Relaxed point defects in Ca6SnO8 (Fm-3m)

Each is one defect in a periodic cell, named by the atoms that it adds and removes. Nearby atoms may have rearranged, and its site needn't be the most stable one. Unless it was free, the lattice is the bulk crystal's, which may come from another functional.

Sn in place of one O atom (Ca24O31Sn5, charge +2), loosely relaxed in r2SCAN:
60
Lattice="0 9.5219 0 -9.5219 0 0 0 0 9.5219" pbc="T T T"
O -0.07 2.092 -0.001
Ca -7.245 2.515 -0.001
Ca -7.225 7.013 0
Sn -9.067 9.52 0.003
O -0.074 0.001 2.093
O -4.807 4.751 2.064
Ca -2.38 0 2.389
O -7.177 2.368 2.366
Ca -4.787 2.424 2.431
O -2.422 2.383 2.382
Ca -0.051 2.375 2.378
Ca -7.194 4.762 2.411
Ca -2.394 4.762 2.384
Ca -4.787 7.104 2.418
O -2.424 7.14 2.382
Ca -0.053 7.147 2.374
O -7.174 7.155 2.367
Ca -7.222 0 2.507
O -4.804 0.005 2.601
O -0.025 4.761 2.656
Sn -4.788 0.005 4.747
O -6.877 0.003 4.768
O -2.73 0.002 4.772
O -4.807 2.076 4.769
Ca -7.197 2.415 4.76
Ca -2.389 2.386 4.76
O -0.025 2.657 4.761
O -7.436 4.763 4.76
O -2.145 4.761 4.76
Sn -0.042 4.764 4.755
O -0.025 6.867 4.76
Ca -7.193 7.111 4.76
Ca -2.392 7.137 4.76
O -4.806 7.457 4.774
O -0.025 4.761 6.859
Ca -7.252 0.002 7.001
O -4.806 0.012 7.048
Ca -2.356 0.004 7.115
O -2.42 2.388 7.135
Ca -0.053 2.38 7.143
Ca -4.787 2.453 7.069
Ca -7.199 4.763 7.107
Ca -2.387 4.764 7.135
Ca -4.789 7.085 7.092
O -2.422 7.14 7.138
Ca -0.053 7.142 7.147
O -7.181 2.37 7.153
O -7.179 7.155 7.154
O -0.071 0 7.431
O -4.807 4.756 7.438
Sn -4.861 0.074 9.415
O -2.846 0.009 9.51
Ca -2.356 2.405 9.519
O -4.805 2.504 9.507
O -6.88 4.755 9.518
Sn -4.788 4.772 9.513
O -2.729 4.753 9.518
O -4.805 6.938 9.513
Ca -2.376 7.129 9.521
O -0.073 7.428 9.521

Sn in place of one O atom (Ca24O31Sn5, charge +4), loosely relaxed in r2SCAN:
60
Lattice="0 9.5219 0 -9.5219 0 0 0 0 9.5219" pbc="T T T"
Ca -4.783 0.028 0.021
Sn -0.036 0.055 0.05
Sn -4.787 4.842 0.032
O -2.737 4.8 0.05
Ca -7.227 7.132 0.014
Ca -2.342 7.13 0.021
O -7.238 0.078 0.073
O -2.307 0.057 0.053
O -0.019 2.133 0.098
O -4.785 2.501 0.071
O -6.848 4.778 0.078
O -4.793 7.075 0.053
O -0.017 7.524 0.057
O -0.019 0.102 2.129
O -4.779 4.744 2.128
O -2.744 2.429 2.424
Ca -0.262 2.435 2.431
Ca -2.431 4.839 2.439
Ca -7.175 4.887 2.439
O -7.165 7.173 2.418
O -2.414 7.178 2.418
Ca -0.046 7.157 2.428
O -4.785 0.088 2.494
Sn -4.892 2.449 2.459
Ca -4.774 7.132 2.476
Ca -7.216 9.454 2.469
Ca -2.395 9.514 2.471
O -0.013 4.736 2.664
O -4.777 2.131 4.73
O -0.015 2.662 4.734
Sn -4.787 0.035 4.843
O -6.847 0.081 4.773
O -2.737 0.053 4.795
Ca -2.428 2.443 4.835
O -7.439 4.769 4.768
O -2.127 4.784 4.779
Sn -0.028 4.792 4.789
O -0.019 6.891 4.777
Ca -7.187 7.161 4.813
Ca -2.385 7.166 4.806
O -4.797 7.509 4.787
Ca -7.181 2.441 4.883
O -0.019 4.783 6.885
Ca -7.228 0.02 7.129
Ca -2.341 0.028 7.125
O -4.794 0.061 7.066
Ca -4.775 2.487 7.124
Ca -4.778 7.121 7.116
O -7.164 2.425 7.168
O -2.414 2.425 7.172
Ca -0.046 2.434 7.156
Ca -7.187 4.82 7.157
Ca -2.385 4.813 7.161
O -7.168 7.18 7.173
O -2.4 7.178 7.172
Ca -0.028 7.166 7.159
O -0.017 0.063 7.518
O -4.798 4.794 7.503
Ca -7.214 2.473 9.45
Ca -2.397 2.476 9.51

Sn in place of one O atom (Ca24O31Sn5, charge +6), loosely relaxed in r2SCAN:
60
Lattice="0 9.5219 0 -9.5219 0 0 0 0 9.5219" pbc="T T T"
O -0.021 2.003 0
Ca -7.287 2.543 0
O -0.025 7.514 0
Sn -0.304 9.519 0.001
O -4.833 0.019 2.022
O -4.808 4.757 2.001
O -0.024 9.521 2.007
O -7.175 2.343 2.341
O -7.175 7.177 2.342
Ca -4.8 2.406 2.427
O -2.427 2.365 2.36
Ca -0.041 2.415 2.422
Ca -7.2 4.761 2.438
Ca -2.393 4.763 2.428
Ca -4.802 7.117 2.403
Ca -0.042 7.104 2.417
O -2.431 7.161 2.359
Ca -2.345 0.001 2.505
O -0.027 4.76 2.648
Ca -7.268 9.52 2.555
O -6.823 0.001 4.771
Sn -4.792 0.002 4.833
O -2.78 0.002 4.764
O -4.807 2.004 4.763
Ca -7.204 2.438 4.759
Ca -2.386 2.431 4.757
O -0.026 2.646 4.761
O -7.441 4.76 4.761
O -2.155 4.762 4.758
Sn -0.047 4.762 4.758
O -0.028 6.877 4.759
Ca -7.201 7.084 4.759
Ca -2.393 7.094 4.759
O -4.808 7.521 4.764
O -0.027 4.762 6.871
Ca -7.287 0.002 6.977
Ca -2.317 0.004 7.012
Ca -4.798 2.431 7.088
Ca -0.041 2.421 7.101
Ca -7.204 4.764 7.083
Ca -2.388 4.765 7.089
Ca -4.8 7.096 7.114
Ca -0.042 7.102 7.103
O -7.175 2.344 7.179
O -2.424 2.368 7.156
O -7.175 7.181 7.177
O -2.428 7.161 7.157
O -4.816 0.018 7.409
O -0.021 0 7.517
O -4.808 4.757 7.516
Sn -4.515 0.024 9.5
O -2.448 0.011 9.511
O -4.817 2.114 9.504
Ca -2.315 2.509 9.519
Sn -4.795 4.686 9.52
O -6.825 4.751 9.52
O -2.782 4.757 9.52
Ca -7.267 6.968 9.521
Ca -2.346 7.016 9.52
O -4.836 7.505 9.503

Sn in place of one O atom (Ca24O31Sn5, charge -2), loosely relaxed in r2SCAN:
60
Lattice="0 9.5219 0 -9.5219 0 0 0 0 9.5219" pbc="T T T"
O -1.958 0 0.001
Sn -6.09 9.515 0.001
O -4.787 4.757 2.117
O -0.043 0.003 2.23
Ca -4.859 2.267 2.266
Ca -4.857 7.253 2.267
Ca -2.344 0 2.38
O -2.42 2.38 2.375
Ca -0.055 2.4 2.396
Ca -7.122 4.763 2.425
Ca -2.46 4.761 2.386
O -7.237 7.073 2.447
O -2.42 7.143 2.378
Ca -0.055 7.126 2.396
O -7.24 2.457 2.45
Ca -7.308 0.002 2.598
O -0.047 4.763 2.662
O -4.655 9.521 2.761
O -6.816 0.003 4.758
Sn -4.694 0.002 4.764
O -2.571 0.002 4.765
O -4.787 2.128 4.758
Ca -7.125 2.43 4.757
Ca -2.458 2.392 4.756
O -0.046 2.67 4.757
O -7.452 4.764 4.758
O -2.144 4.764 4.758
Sn -0.042 4.765 4.756
O -0.047 6.859 4.758
Ca -7.124 7.098 4.758
Ca -2.461 7.135 4.759
O -4.788 7.398 4.765
O -4.663 0.008 6.772
Ca -7.309 0.002 6.919
O -0.047 4.764 6.852
Ca -2.343 0.003 7.14
O -2.418 2.383 7.137
Ca -0.054 2.401 7.12
O -7.238 2.455 7.067
Ca -7.125 4.764 7.09
Ca -2.458 4.764 7.13
O -7.24 7.07 7.065
O -2.42 7.145 7.141
Ca -0.055 7.125 7.123
Ca -4.855 2.284 7.237
O -0.043 0.003 7.303
Ca -4.859 7.254 7.253
O -4.787 4.762 7.396
Sn -9.325 0.003 9.521
O -0.044 2.218 9.518
Ca -2.344 2.382 9.518
Ca -7.311 2.606 9.518
O -4.66 2.751 9.513
O -6.817 4.765 9.517
Sn -4.693 4.757 9.519
O -2.571 4.758 9.52
O -4.652 6.759 9.521
Ca -7.309 6.925 9.518
Ca -2.344 7.143 9.521
O -0.043 7.299 9.52

Sn in place of one O atom (Ca24O31Sn5, charge -4), loosely relaxed in r2SCAN:
60
Lattice="0 9.5219 0 -9.5219 0 0 0 0 9.5219" pbc="T T T"
Sn -5.176 -0.001 0
Sn -4.736 4.759 -0.001
O -2.586 4.76 0.001
O -4.735 6.702 0.013
Ca -2.391 7.211 0.003
O -0.02 7.199 0.001
Sn -9.276 9.517 0.005
O -4.786 4.753 2.165
O -0.021 0 2.315
Ca -4.81 2.299 2.298
Ca -4.809 7.206 2.316
Ca -2.391 9.52 2.312
Ca -7.164 0 2.437
O -7.201 2.422 2.418
O -2.403 2.383 2.383
Ca -0.031 2.366 2.366
Ca -7.146 4.76 2.384
Ca -2.428 4.759 2.361
O -7.196 7.103 2.417
O -2.402 7.136 2.387
Ca -0.031 7.154 2.368
O -0.035 4.76 2.674
O -4.742 9.509 2.816
O -6.918 0.001 4.761
Sn -4.739 0 4.763
O -2.583 -0.001 4.762
O -4.786 2.172 4.753
Ca -7.146 2.382 4.759
Ca -2.428 2.361 4.758
O -0.034 2.674 4.758
O -7.45 4.761 4.761
O -2.135 4.761 4.76
Sn -0.035 4.761 4.76
O -0.035 6.848 4.762
Ca -7.147 7.141 4.762
Ca -2.428 7.16 4.764
O -4.786 7.35 4.77
O -4.738 0.014 6.71
O -0.033 4.763 6.847
Ca -7.169 0.001 7.083
O -7.195 2.419 7.103
O -2.4 2.386 7.134
Ca -7.144 4.762 7.136
O -7.2 7.102 7.101
O -2.402 7.139 7.14
Ca -2.383 0.002 7.204
O -0.012 0.001 7.206
Ca -4.807 2.316 7.206
Ca -0.029 2.367 7.154
Ca -2.426 4.763 7.162
Ca -4.809 7.222 7.223
Ca -0.031 7.153 7.157
O -4.785 4.768 7.355
O -1.769 0.001 9.52
Ca -2.384 2.315 9.519
O -0.012 2.323 9.519
Ca -7.171 2.444 9.521
O -4.731 2.815 9.507
O -6.912 4.76 9.52
Ca -7.166 7.08 9.521

Sn in place of one O atom (Ca24O31Sn5, charge +3, atomic moments summing to 0.7 μB), loosely relaxed in r2SCAN:
60
Lattice="0 9.5219 0 -9.5219 0 0 0 0 9.5219" pbc="T T T"
Sn -9.311 9.521 0.001
O -0.052 0.001 2.052
O -4.802 4.748 2.053
Ca -2.394 0 2.412
O -7.18 2.359 2.356
Ca -4.787 2.429 2.434
O -2.414 2.377 2.377
Ca -0.047 2.398 2.4
Ca -7.181 4.761 2.415
Ca -2.396 4.76 2.391
Ca -4.787 7.101 2.42
O -2.416 7.145 2.376
Ca -0.047 7.124 2.395
O -7.177 7.163 2.358
Ca -7.202 0 2.515
O -4.797 0.007 2.584
O -0.02 4.761 2.652
Sn -4.786 0.007 4.739
O -6.87 0.004 4.768
O -2.73 0.003 4.775
O -4.803 2.067 4.771
Ca -7.187 2.42 4.758
Ca -2.39 2.396 4.76
O -0.02 2.655 4.76
O -7.441 4.763 4.759
O -2.14 4.763 4.758
Sn -0.042 4.764 4.755
O -0.02 6.872 4.759
Ca -7.181 7.107 4.759
Ca -2.395 7.13 4.76
O -4.802 7.469 4.777
O -0.021 4.763 6.862
Ca -7.233 0.003 6.99
O -4.801 0.015 7.1
Ca -2.373 0.003 7.098
O -2.413 2.382 7.141
Ca -0.049 2.404 7.12
Ca -4.787 2.458 7.064
Ca -7.188 4.764 7.101
Ca -2.39 4.763 7.125
Ca -4.788 7.084 7.09
O -2.414 7.145 7.143
Ca -0.048 7.121 7.123
O -7.184 2.362 7.16
O -7.182 7.166 7.162
O -4.803 4.754 7.449
O -0.051 0.001 7.468
Sn -4.875 0.086 9.413
O -2.833 0.007 9.514
O -0.05 2.05 9.52
O -4.8 2.447 9.504
Ca -2.373 2.424 9.52
Ca -7.229 2.528 9.52
O -6.873 4.755 9.517
Sn -4.787 4.778 9.513
O -2.73 4.751 9.517
Ca -7.204 7.005 9.521
O -4.798 6.952 9.512
Ca -2.392 7.108 9.52
O -0.052 7.472 9.52

Sn in place of one O atom (Ca24O31Sn5, charge +5, atomic moments summing to 0.5 μB), loosely relaxed in r2SCAN:
60
Lattice="0 9.5219 0 -9.5219 0 0 0 0 9.5219" pbc="T T T"
Sn -0.04 0.05 0.045
O -2.32 0.054 0.05
Sn -4.797 4.852 0.042
Ca -7.243 7.129 0.014
Ca -2.341 7.128 0.023
O -7.243 0.077 0.072
O -0.019 2.13 0.092
O -6.841 4.765 0.098
O -2.764 4.788 0.077
O -4.801 7.043 0.088
O -0.024 7.521 0.061
O -4.805 2.456 0.227
O -0.017 0.097 2.126
O -4.8 4.588 2.173
O -4.804 0.232 2.45
Sn -4.708 2.427 2.421
O -2.639 2.425 2.419
Ca -0.241 2.433 2.43
Ca -2.393 4.846 2.447
Ca -7.206 4.894 2.447
O -7.15 7.169 2.421
O -2.436 7.177 2.423
Ca -0.049 7.159 2.432
Ca -4.778 7.095 2.497
Ca -7.235 9.438 2.461
Ca -2.367 9.504 2.464
O -0.014 4.742 2.671
O -4.8 2.176 4.581
O -0.016 2.669 4.739
Sn -4.797 0.046 4.847
O -6.841 0.102 4.759
O -2.764 0.082 4.782
Ca -2.394 2.452 4.84
O -7.441 4.773 4.77
O -2.131 4.791 4.786
Sn -0.032 4.802 4.798
O -0.023 6.899 4.779
Ca -7.199 7.166 4.82
Ca -2.383 7.173 4.813
O -4.803 7.526 4.768
Ca -7.207 2.45 4.889
O -0.024 4.784 6.893
O -4.802 0.094 7.038
Ca -7.242 0.019 7.124
Ca -2.342 0.029 7.122
Ca -4.779 2.503 7.088
Ca -4.784 7.11 7.104
O -7.151 2.427 7.164
O -2.438 2.429 7.172
Ca -0.05 2.435 7.153
Ca -7.2 4.826 7.161
Ca -2.384 4.82 7.168
O -7.162 7.183 7.177
O -2.418 7.182 7.177
Ca -0.034 7.169 7.163
O -0.024 0.065 7.516
O -4.804 4.773 7.522
Ca -7.236 2.466 9.433
Ca -4.792 0.002 9.519
Ca -2.367 2.47 9.498

Sn in place of one O atom (Ca24O31Sn5, charge -1, atomic moments summing to 1.8 μB), loosely relaxed in r2SCAN:
60
Lattice="0 9.5219 0 -9.5219 0 0 0 0 9.5219" pbc="T T T"
O -2.659 4.763 -0.001
O -4.773 6.78 -0.001
O -4.807 4.763 2.125
O -0.046 0.002 2.273
Ca -2.373 0.002 2.368
O -7.204 2.396 2.39
Ca -4.815 2.38 2.375
O -2.435 2.383 2.379
Ca -0.058 2.38 2.377
Ca -7.183 4.762 2.395
Ca -2.424 4.763 2.373
O -7.204 7.13 2.391
Ca -4.815 7.145 2.376
O -2.434 7.142 2.38
Ca -0.058 7.145 2.377
Ca -7.249 0.001 2.492
O -4.775 -0.001 2.74
O -0.043 4.762 2.667
O -6.903 0.002 4.757
Sn -4.768 0.002 4.757
O -2.659 0.001 4.759
O -4.806 2.133 4.756
Ca -7.183 2.399 4.758
Ca -2.424 2.376 4.759
O -0.043 2.67 4.759
O -7.455 4.762 4.759
O -2.153 4.762 4.759
Sn -0.052 4.763 4.759
O -0.043 6.855 4.759
Ca -7.183 7.126 4.759
Ca -2.424 7.149 4.759
O -4.806 7.392 4.76
O -4.775 0.004 6.774
O -0.043 4.762 6.851
Ca -7.249 0.002 7.022
Ca -2.374 0.001 7.149
O -7.204 2.395 7.127
Ca -4.814 2.38 7.141
O -2.433 2.383 7.139
Ca -0.058 2.379 7.142
Ca -7.182 4.763 7.122
Ca -2.423 4.762 7.147
O -7.204 7.13 7.126
Ca -4.815 7.147 7.142
O -2.435 7.142 7.139
Ca -0.058 7.144 7.142
O -0.046 0 7.247
O -4.806 4.764 7.392
Sn -9.384 0.001 9.521
Sn -5.265 0.004 9.516
O -1.932 0.001 9.521
O -0.046 2.272 9.52
Ca -2.374 2.372 9.52
Ca -7.249 2.499 9.519
O -4.773 2.748 9.518
O -6.904 4.764 9.519
Sn -4.767 4.764 9.52
Ca -7.248 7.029 9.52
Ca -2.374 7.153 9.52
O -0.046 7.25 9.52

Sn in place of one O atom (Ca24O31Sn5, charge -3, atomic moments summing to 0.6 μB), loosely relaxed in r2SCAN:
60
Lattice="0 9.5219 0 -9.5219 0 0 0 0 9.5219" pbc="T T T"
Sn -5.127 0 -0.001
Ca -2.405 2.326 0
O -4.785 2.782 0.035
O -2.646 4.761 0
Ca -7.211 7.079 0
Sn -9.28 9.52 0.001
O -4.815 4.785 2.147
Ca -2.408 0.004 2.323
O -0.05 0.006 2.31
Ca -4.831 7.215 2.308
Ca -7.212 -0.001 2.448
O -7.206 2.405 2.398
Ca -4.819 2.378 2.375
O -2.438 2.391 2.386
Ca -0.06 2.369 2.364
Ca -7.187 4.77 2.379
Ca -2.444 4.773 2.359
O -7.224 7.117 2.404
O -2.432 7.146 2.376
Ca -0.062 7.161 2.36
O -0.059 4.763 2.668
O -4.787 0.04 2.787
Ca -2.443 7.161 4.749
O -4.813 7.365 4.737
O -6.939 0.003 4.759
Sn -4.774 0.002 4.761
O -2.638 0.001 4.761
O -4.813 2.161 4.781
Ca -7.184 2.385 4.765
Ca -2.443 2.363 4.768
O -0.056 2.672 4.758
O -7.471 4.763 4.758
O -2.163 4.763 4.759
Sn -0.06 4.764 4.759
O -0.058 6.854 4.759
Ca -7.185 7.141 4.751
O -4.786 9.487 6.736
O -0.056 4.763 6.85
Ca -7.214 0.005 7.067
O -7.224 2.409 7.111
O -2.43 2.38 7.141
Ca -7.185 4.756 7.136
O -7.205 7.122 7.116
Ca -4.819 7.147 7.143
O -2.438 7.134 7.132
O -0.043 -0.001 7.21
Ca -4.831 2.31 7.209
Ca -0.062 2.366 7.156
Ca -2.442 4.752 7.16
Ca -0.06 7.154 7.155
Ca -2.403 9.521 7.193
O -4.814 4.739 7.37
O -1.784 0.002 9.52
O -0.043 2.317 9.52
Ca -7.214 2.45 9.515
O -6.936 4.763 9.518
Sn -4.776 4.761 9.52
O -4.787 6.739 9.481
Ca -2.409 7.201 9.518
O -0.048 7.204 9.518

Sn in place of one Ca atom (Ca23O32Sn5, charge +2), loosely relaxed in r2SCAN:
60
Lattice="0 9.5219 0 -9.5219 0 0 0 0 9.5219" pbc="T T T"
O -7.448 0.037 0.034
O -2.074 0.032 0.031
Sn 0 0.019 0.016
O -4.761 2.649 0.028
O -2.661 4.756 -0.001
O -4.764 6.871 0.007
O -0.003 7.471 0.051
O 0.001 2.192 0.242
O -4.763 4.729 2.101
O -9.521 0.249 2.186
O -7.375 2.38 2.374
Ca -4.76 2.381 2.377
O -2.143 2.379 2.378
Sn 0.001 2.388 2.381
Ca -7.122 4.781 2.359
Ca -2.401 4.78 2.362
Ca -9.52 7.137 2.371
O -7.163 7.14 2.378
Ca -4.759 7.142 2.378
O -2.355 7.142 2.377
Ca -7.123 9.499 2.397
Ca -2.397 9.501 2.394
O -4.759 0.032 2.646
O 0.001 4.526 2.564
O -9.52 2.567 4.516
O -4.76 2.115 4.723
O -7.448 4.728 4.721
O -2.074 4.73 4.724
Sn -0.001 4.735 4.736
O 0 6.808 4.696
O -4.762 7.416 4.749
O -6.861 0.003 4.756
O -2.665 0.005 4.753
Ca -7.125 2.363 4.778
Ca -2.394 2.367 4.78
Ca -7.139 7.138 4.764
Ca -2.385 7.139 4.764
Sn -4.763 9.515 4.765
O 0 4.703 6.808
O -4.762 0.011 6.86
O -7.165 2.381 7.137
Ca -4.761 2.381 7.136
O -2.357 2.382 7.141
Ca 0 2.381 7.145
Ca -7.136 4.767 7.131
Ca -2.385 4.769 7.132
Ca -9.52 7.141 7.135
O -7.154 7.142 7.138
Ca -4.758 7.142 7.139
O -2.364 7.143 7.138
Ca -7.139 9.517 7.145
Ca -2.385 9.518 7.141
O -4.761 4.751 7.409
O -0.001 0.057 7.468
Ca -7.122 2.4 9.495
Ca -2.401 2.395 9.5
O -6.859 4.761 9.519
Sn -4.76 4.772 9.504
Ca -7.14 7.15 9.513
Ca -2.388 7.144 9.512
